Relaxed structures: F-43m ScNiBi(110) on P42/nmc HfO2(100)

2 cells of ScNiBi(110) on 3 of HfO2(100), with [001] along [011]; the film is strained by +1.9% and −0.4% in the plane and −0.4% along its normal. The learned potential PET-MAD placed the film on the substrate, for up to three pairs of terminations. DFT then relaxed up to 6 Å on each side of the interface, with the rest of the substrate held and the rest of the film rigid, and the same atoms of each slab alone.

The interface (22 Bi, 33 Hf, 22 Ni, 66 O and 22 Sc atoms), relaxed in r2SCAN+rVV10:
165
Lattice="3.5642 5.1523 0 -7.1284 5.1523 0 0 0 56" pbc="T T F"
O -5.347 6.063 6.695
O -1.782 6.063 6.695
O 1.782 6.063 6.695
O -1.783 3.343 6.76
O 1.781 3.343 6.76
O -1.783 8.495 6.76
Hf -0.001 2.046 7.035
Hf -3.565 7.199 7.035
Hf -0.001 7.199 7.035
Hf -5.346 4.676 8.299
Hf -1.782 4.676 8.299
Hf 1.782 4.676 8.299
O 0.001 0.693 8.547
O -3.563 5.846 8.547
O 0.001 5.846 8.547
O -3.565 3.313 8.594
O -0.001 3.313 8.594
O -3.565 8.465 8.594
O -5.348 4.135 10.36
O -1.784 4.135 10.36
O 1.78 4.135 10.36
O -1.782 1.568 10.516
Hf 0.002 2.522 10.526
O -5.346 6.72 10.516
O -1.782 6.72 10.516
Hf -3.562 7.675 10.526
Hf 0.002 7.675 10.526
O 0 1.038 12.199
O -3.564 3.615 12.199
O 0 3.614 12.199
Hf -5.346 5.152 12.199
Hf -1.782 5.152 12.199
Hf 1.782 5.152 12.199
O -3.564 6.191 12.199
O 0 6.191 12.199
O -3.564 8.767 12.199
O -1.782 1.538 13.981
Hf -3.564 2.576 13.981
Hf 0 2.576 13.981
O -5.346 4.114 13.981
O -1.782 4.114 13.981
O 1.782 4.114 13.981
O -5.346 6.69 13.981
O -1.782 6.69 13.981
Hf -3.564 7.728 13.981
O 0 1.038 15.763
O -3.564 3.615 15.763
O 0 3.614 15.763
Hf -5.346 5.152 15.763
Hf -1.782 5.152 15.763
Hf 1.782 5.152 15.763
O -3.564 6.191 15.763
O 0 6.191 15.763
O -3.564 8.767 15.763
O -1.782 1.538 17.546
Hf -3.564 2.576 17.546
Hf 0 2.576 17.546
O -5.346 4.114 17.546
O -1.782 4.114 17.546
O 1.782 4.114 17.546
O -5.346 6.69 17.546
O -1.782 6.69 17.546
Hf -3.564 7.728 17.546
O 0 1.038 19.328
O -3.564 3.615 19.328
O 0 3.614 19.328
Hf -5.346 5.152 19.328
Hf -1.782 5.152 19.328
Hf 1.782 5.152 19.328
O -3.564 6.191 19.328
O 0 6.191 19.328
O -3.564 8.767 19.328
O -1.768 1.533 21.123
Hf -0.066 2.635 21.143
O -1.846 4.122 21.075
O 1.731 4.1 21.14
O -5.144 4.174 21.132
O -5.459 6.721 21.114
Hf -3.635 7.674 21.08
Hf -3.524 2.711 21.224
O -1.72 6.706 21.208
O -3.636 6.303 22.718
O -3.447 8.876 22.727
Hf -1.749 5.285 22.834
O -0.207 3.753 22.942
Hf 1.77 5.093 22.893
Hf -5.34 5.105 23.02
O 0.135 6.314 23.033
O -3.453 3.808 23.096
O -0.076 1.106 23.163
O 1.857 3.846 24.483
O -1.919 6.412 24.527
Hf -3.566 7.688 24.46
Hf 0.217 2.521 24.744
O -5.136 6.412 24.724
O -1.909 9.075 24.735
Hf -0.29 7.687 24.839
O -1.818 2.591 25.04
O 0.045 1.355 26.364
Sc -5.42 5.232 26.63
Sc -1.692 2.423 27.202
Bi 0.072 5.059 27.179
Ni -0.712 7.694 27.317
Ni 2.738 5.037 27.445
Bi -3.391 7.738 27.443
Bi -3.504 3.872 29.403
Bi 0.107 1.236 29.526
Ni -0.823 3.805 29.466
Sc 1.825 3.821 29.459
Sc -1.663 6.342 29.47
Ni -4.386 6.375 29.476
Sc -1.716 2.536 31.615
Sc -5.253 5.088 31.635
Bi -3.49 7.686 31.638
Ni -0.809 7.675 31.643
Bi 0.081 5.111 31.652
Ni 2.757 5.101 31.669
Bi 0.079 1.253 33.82
Bi -3.486 3.829 33.82
Ni -0.807 3.822 33.82
Sc 1.866 3.823 33.82
Ni -4.371 6.398 33.82
Sc -1.698 6.399 33.82
Sc -1.698 2.535 36.001
Sc -5.262 5.111 36.001
Bi 0.079 5.117 36.001
Ni 2.758 5.11 36.001
Bi -3.486 7.693 36.001
Ni -0.807 7.686 36.001
Bi 0.079 1.253 38.183
Bi -3.486 3.829 38.183
Ni -0.807 3.822 38.182
Sc 1.866 3.823 38.182
Ni -4.371 6.398 38.182
Sc -1.698 6.399 38.182
Sc -1.698 2.535 40.364
Sc -5.262 5.111 40.364
Bi 0.079 5.117 40.364
Ni 2.758 5.11 40.364
Bi -3.486 7.693 40.364
Ni -0.807 7.686 40.364
Bi 0.079 1.253 42.545
Bi -3.486 3.829 42.545
Ni -0.807 3.822 42.545
Sc 1.866 3.823 42.545
Ni -4.371 6.398 42.545
Sc -1.698 6.399 42.545
Sc -1.699 2.533 44.704
Sc -5.263 5.109 44.704
Bi 0.077 5.117 44.719
Ni 2.753 5.105 44.699
Bi -3.487 7.693 44.719
Ni -0.811 7.681 44.699
Bi 0.091 1.266 46.861
Bi -3.473 3.842 46.861
Ni -0.803 3.826 46.902
Sc 1.867 3.824 46.94
Ni -4.367 6.402 46.902
Sc -1.697 6.401 46.94
Sc -1.763 2.439 48.943
Sc -5.327 5.015 48.943
Ni 2.697 5.035 48.874
Ni -0.868 7.611 48.874
Bi 0.034 5.08 49.252
Bi -3.53 7.656 49.252

The strained slab of F-43m ScNiBi(110) alone (22 Bi, 22 Ni and 22 Sc atoms), relaxed in r2SCAN+rVV10:
66
Lattice="3.5642 5.1523 0 -7.1284 5.1523 0 0 0 35.84" pbc="T T F"
Bi 0.035 5.259 6.831
Bi -3.53 7.835 6.831
Sc -1.753 2.648 7.174
Sc -5.318 5.224 7.174
Ni 2.734 5.273 7.237
Ni -0.83 7.849 7.237
Bi 0.126 1.504 9.241
Ni -0.796 4.009 9.203
Sc 1.904 4.05 9.162
Bi -3.438 4.08 9.241
Ni -4.36 6.585 9.203
Sc -1.66 6.626 9.162
Sc -1.673 2.75 11.393
Sc -5.237 5.326 11.393
Bi 0.108 5.34 11.369
Ni 2.792 5.336 11.398
Bi -3.456 7.916 11.369
Ni -0.772 7.912 11.398
Bi 0.114 1.483 13.559
Bi -3.45 4.059 13.559
Ni -0.771 4.051 13.559
Sc 1.902 4.052 13.559
Ni -4.335 6.627 13.559
Sc -1.662 6.629 13.559
Sc -1.662 2.764 15.74
Sc -5.226 5.341 15.74
Bi 0.114 5.347 15.741
Ni 2.793 5.339 15.74
Bi -3.45 7.923 15.741
Ni -0.771 7.915 15.74
Bi 0.114 1.483 17.922
Bi -3.45 4.059 17.922
Ni -0.771 4.051 17.922
Sc 1.902 4.052 17.922
Ni -4.335 6.627 17.922
Sc -1.662 6.629 17.922
Sc -1.662 2.764 20.103
Sc -5.226 5.341 20.103
Bi 0.114 5.347 20.103
Ni 2.793 5.339 20.103
Bi -3.45 7.923 20.103
Ni -0.771 7.915 20.103
Bi 0.114 1.483 22.285
Bi -3.45 4.059 22.285
Ni -0.771 4.051 22.284
Sc 1.902 4.052 22.284
Ni -4.335 6.627 22.284
Sc -1.662 6.629 22.284
Sc -1.664 2.763 24.444
Sc -5.228 5.339 24.444
Ni 2.789 5.335 24.439
Ni -0.775 7.911 24.439
Bi 0.112 5.347 24.459
Bi -3.452 7.923 24.459
Bi 0.127 1.496 26.6
Bi -3.438 4.072 26.6
Ni -0.768 4.056 26.641
Ni -4.332 6.632 26.641
Sc 1.903 4.054 26.679
Sc -1.662 6.63 26.679
Ni 2.732 5.265 28.613
Ni -0.832 7.841 28.613
Sc -1.728 2.668 28.683
Sc -5.292 5.245 28.683
Bi 0.07 5.31 28.991
Bi -3.494 7.886 28.991
